Relaxed structures: I41/a SrWO4(101) on P63/mmc InSe(0001)

2 cells of SrWO4(101) on 5 of InSe(0001), with [11-1] along [1-100]; the film is strained by +3.1% and −3.3% in the plane and +0.4% along its normal. The learned potential PET-MAD placed the film on the substrate, for up to three pairs of terminations. DFT then relaxed up to 6 Å on each side of the interface, with the rest of the substrate held and the rest of the film rigid, and the same atoms of each slab alone.

The interface (30 In, 64 O, 30 Se, 16 Sr and 16 W atoms), relaxed in r2SCAN+rVV10:
156
Lattice="0 6.9726 0 -10.0641 -3.4863 0 0 0 57.6" pbc="T T F"
Se -10.058 -1.156 7.093
Se -6.032 -1.156 7.093
Se -8.045 2.33 7.093
Se -4.019 2.33 7.093
Se -2.006 5.816 7.093
In -8.045 -2.317 8.362
In -10.058 1.17 8.362
In -6.033 1.17 8.362
In -2.007 1.17 8.362
In -4.02 4.656 8.362
In -8.051 -2.324 11.16
In -6.038 1.162 11.16
In -2.013 1.162 11.16
In -4.026 4.648 11.16
In 0 4.648 11.16
Se -6.038 -1.162 12.428
Se -8.051 2.324 12.428
Se -4.026 2.324 12.428
Se 0 2.324 12.428
Se -2.013 5.811 12.428
Se -8.051 -2.324 15.556
Se -6.038 1.162 15.556
Se -2.013 1.162 15.556
Se -4.026 4.648 15.556
Se 0 4.648 15.556
In -6.038 -1.162 16.824
In -8.051 2.324 16.824
In -4.026 2.324 16.824
In 0 2.324 16.824
In -2.013 5.811 16.824
In -6.038 -1.162 19.615
In -8.051 2.324 19.615
In -4.026 2.324 19.615
In 0 2.324 19.615
In -2.013 5.811 19.615
Se -8.051 -2.324 20.883
Se -6.038 1.162 20.883
Se -2.013 1.162 20.883
Se -4.026 4.648 20.883
Se 0 4.648 20.883
Se -6.038 -1.162 24.012
Se -8.051 2.324 24.012
Se -4.026 2.324 24.012
Se 0 2.324 24.012
Se -2.013 5.811 24.012
In -4.03 4.646 25.248
In -8.052 -2.33 25.273
In -10.063 1.159 25.273
In -6.038 1.169 25.291
In -2.011 1.167 25.307
In -4.022 4.613 28.012
In -8.041 -2.37 28.055
In -10.005 1.16 28.05
In -6.073 1.207 28.088
In -2.027 1.201 28.131
Se -10.017 -1.158 29.341
Se -6.021 -1.155 29.275
Se -2.014 5.784 29.266
Se -8.073 2.32 29.395
Se -4.05 2.348 29.379
O -1.944 1.904 31.892
O -6.936 3.728 31.878
Sr -7.726 -0.916 32.161
Sr -2.693 4.271 32.165
O -6.224 1.025 32.342
O -1.175 6.189 32.465
O -4.067 -0.754 32.793
O -9.102 1.002 32.785
W -1.21 0.861 33.125
W -6.237 2.634 33.086
O -9.591 -2.028 33.36
O -4.552 3.205 33.366
O -6.485 -1.458 34.169
O -1.45 3.756 34.172
W -4.863 -0.722 34.369
W -9.903 1.035 34.359
O -2.162 0.901 34.645
O -7.2 2.641 34.599
O -5.049 0.907 35.087
O -0.009 6.135 35.117
O -8.885 0.067 35.459
O -3.851 5.292 35.482
Sr -8.414 -2.393 35.633
Sr -3.383 2.835 35.641
Sr -1.919 -0.53 36.826
Sr -6.957 1.215 36.812
O -6.454 -1.228 36.983
O -1.423 3.999 36.984
O -0.287 1.419 37.338
O -5.319 3.162 37.338
O -3.17 1.469 37.731
O -8.203 3.212 37.731
W -0.43 3.031 38.097
W -5.462 4.774 38.097
O -8.882 0.266 38.363
O -3.85 5.495 38.363
O -5.636 0.674 39.031
O -0.604 5.903 39.031
W -4.026 1.4 39.297
W -9.059 3.143 39.297
O -1.287 2.963 39.663
O -6.319 4.706 39.663
O -9.204 -2.217 40.056
O -4.172 3.012 40.056
O -3.056 0.432 40.436
O -8.088 2.175 40.436
Sr -7.559 -0.26 40.553
Sr -2.527 4.969 40.553
Sr -1.061 1.568 41.783
Sr -6.093 3.311 41.783
O -5.556 0.876 41.892
O -0.524 6.105 41.892
O -9.483 0.037 42.278
O -4.451 5.266 42.278
O -7.335 -1.656 42.67
O -2.303 3.573 42.67
W -4.594 -0.094 43.036
W -9.626 1.649 43.036
O -2.982 0.627 43.303
O -8.014 2.37 43.303
O -9.801 -2.451 43.97
O -4.769 2.778 43.97
W -8.191 -1.726 44.237
W -3.159 3.504 44.237
O -5.451 -0.162 44.603
O -0.419 5.068 44.603
O -8.336 -0.113 44.995
O -3.304 5.117 44.995
O -2.189 2.536 45.376
O -7.221 4.279 45.376
Sr -1.659 0.101 45.492
Sr -6.691 1.844 45.492
Sr -5.231 -1.511 46.721
Sr -0.199 3.718 46.721
O -9.809 -2.229 46.846
O -4.777 3 46.846
O -3.582 0.418 47.201
O -8.614 2.162 47.201
O -6.465 0.412 47.74
O -1.433 5.642 47.74
W -3.749 2.037 47.94
W -8.781 3.78 47.94
O -7.155 -2.467 48.153
O -2.123 2.762 48.153
O -9.103 -0.148 48.987
O -4.071 5.082 48.987
W -7.409 0.412 49.27
W -2.377 5.641 49.27
O -9.559 -3.165 49.521
O -4.527 2.065 49.521
O -2.384 0.289 49.982
O -7.416 2.032 49.982
Sr -0.903 2.228 50.164
Sr -5.935 3.972 50.164
O -6.725 -0.694 50.472
O -1.693 4.535 50.472

The strained slab of I41/a SrWO4(101) alone (64 O, 16 Sr and 16 W atoms), relaxed in r2SCAN+rVV10:
96
Lattice="0 6.9726 0 -10.0641 -3.4863 0 0 0 32" pbc="T T F"
O -1.915 2.002 6.707
O -6.947 3.745 6.707
Sr -7.729 -0.91 6.999
Sr -2.696 4.32 6.999
O -6.247 1.027 7.207
O -1.215 6.257 7.207
O -4.1 -0.744 7.634
O -9.132 0.999 7.635
W -1.221 0.908 7.915
W -6.253 2.652 7.915
O -9.593 -2.014 8.187
O -4.561 3.216 8.187
O -6.511 -1.441 9.013
O -1.479 3.789 9.013
W -4.885 -0.711 9.213
W -9.917 1.032 9.213
O -2.173 0.919 9.437
O -7.205 2.662 9.437
O -5.053 0.913 9.946
O -0.021 6.143 9.946
O -8.9 0.067 10.316
O -3.868 5.296 10.316
Sr -8.432 -2.39 10.469
Sr -3.4 2.839 10.469
Sr -1.937 -0.52 11.652
Sr -6.969 1.224 11.652
O -6.467 -1.221 11.82
O -1.435 4.009 11.82
O -0.302 1.426 12.177
O -5.334 3.169 12.177
O -3.186 1.476 12.569
O -8.218 3.219 12.569
W -0.445 3.038 12.935
W -5.477 4.782 12.935
O -8.897 0.273 13.201
O -3.865 5.503 13.201
O -5.652 0.681 13.869
O -0.62 5.91 13.869
W -4.042 1.407 14.136
W -9.074 3.15 14.136
O -1.302 2.97 14.501
O -6.334 4.714 14.501
O -9.219 -2.21 14.894
O -4.187 3.019 14.894
O -3.072 0.439 15.274
O -8.104 2.182 15.274
Sr -7.574 -0.253 15.391
Sr -2.542 4.976 15.391
Sr -1.076 1.575 16.622
Sr -6.108 3.318 16.622
O -5.571 0.883 16.73
O -0.539 6.112 16.73
O -9.498 0.044 17.116
O -4.466 5.273 17.116
O -7.35 -1.649 17.509
O -2.318 3.58 17.509
W -4.609 -0.087 17.875
W -9.641 1.656 17.875
O -2.998 0.634 18.141
O -8.03 2.377 18.141
O -9.816 -2.444 18.808
O -4.784 2.785 18.808
W -8.206 -1.719 19.075
W -3.174 3.511 19.075
O -5.467 -0.155 19.441
O -0.435 5.075 19.441
O -8.351 -0.106 19.833
O -3.319 5.124 19.833
O -2.204 2.543 20.214
O -7.236 4.286 20.214
Sr -1.674 0.108 20.331
Sr -6.706 1.851 20.331
Sr -5.246 -1.504 21.559
Sr -0.214 3.725 21.559
O -9.825 -2.222 21.684
O -4.793 3.008 21.684
O -3.597 0.426 22.039
O -8.629 2.169 22.039
O -6.481 0.42 22.578
O -1.448 5.649 22.578
W -3.764 2.044 22.778
W -8.796 3.787 22.778
O -7.17 -2.46 22.991
O -2.138 2.769 22.991
O -9.118 -0.141 23.826
O -4.086 5.089 23.826
W -7.425 0.419 24.108
W -2.393 5.648 24.108
O -9.574 -3.158 24.36
O -4.542 2.072 24.36
O -2.399 0.296 24.82
O -7.431 2.039 24.82
Sr -0.919 2.236 25.003
Sr -5.951 3.979 25.003
O -6.74 -0.687 25.311
O -1.708 4.542 25.311
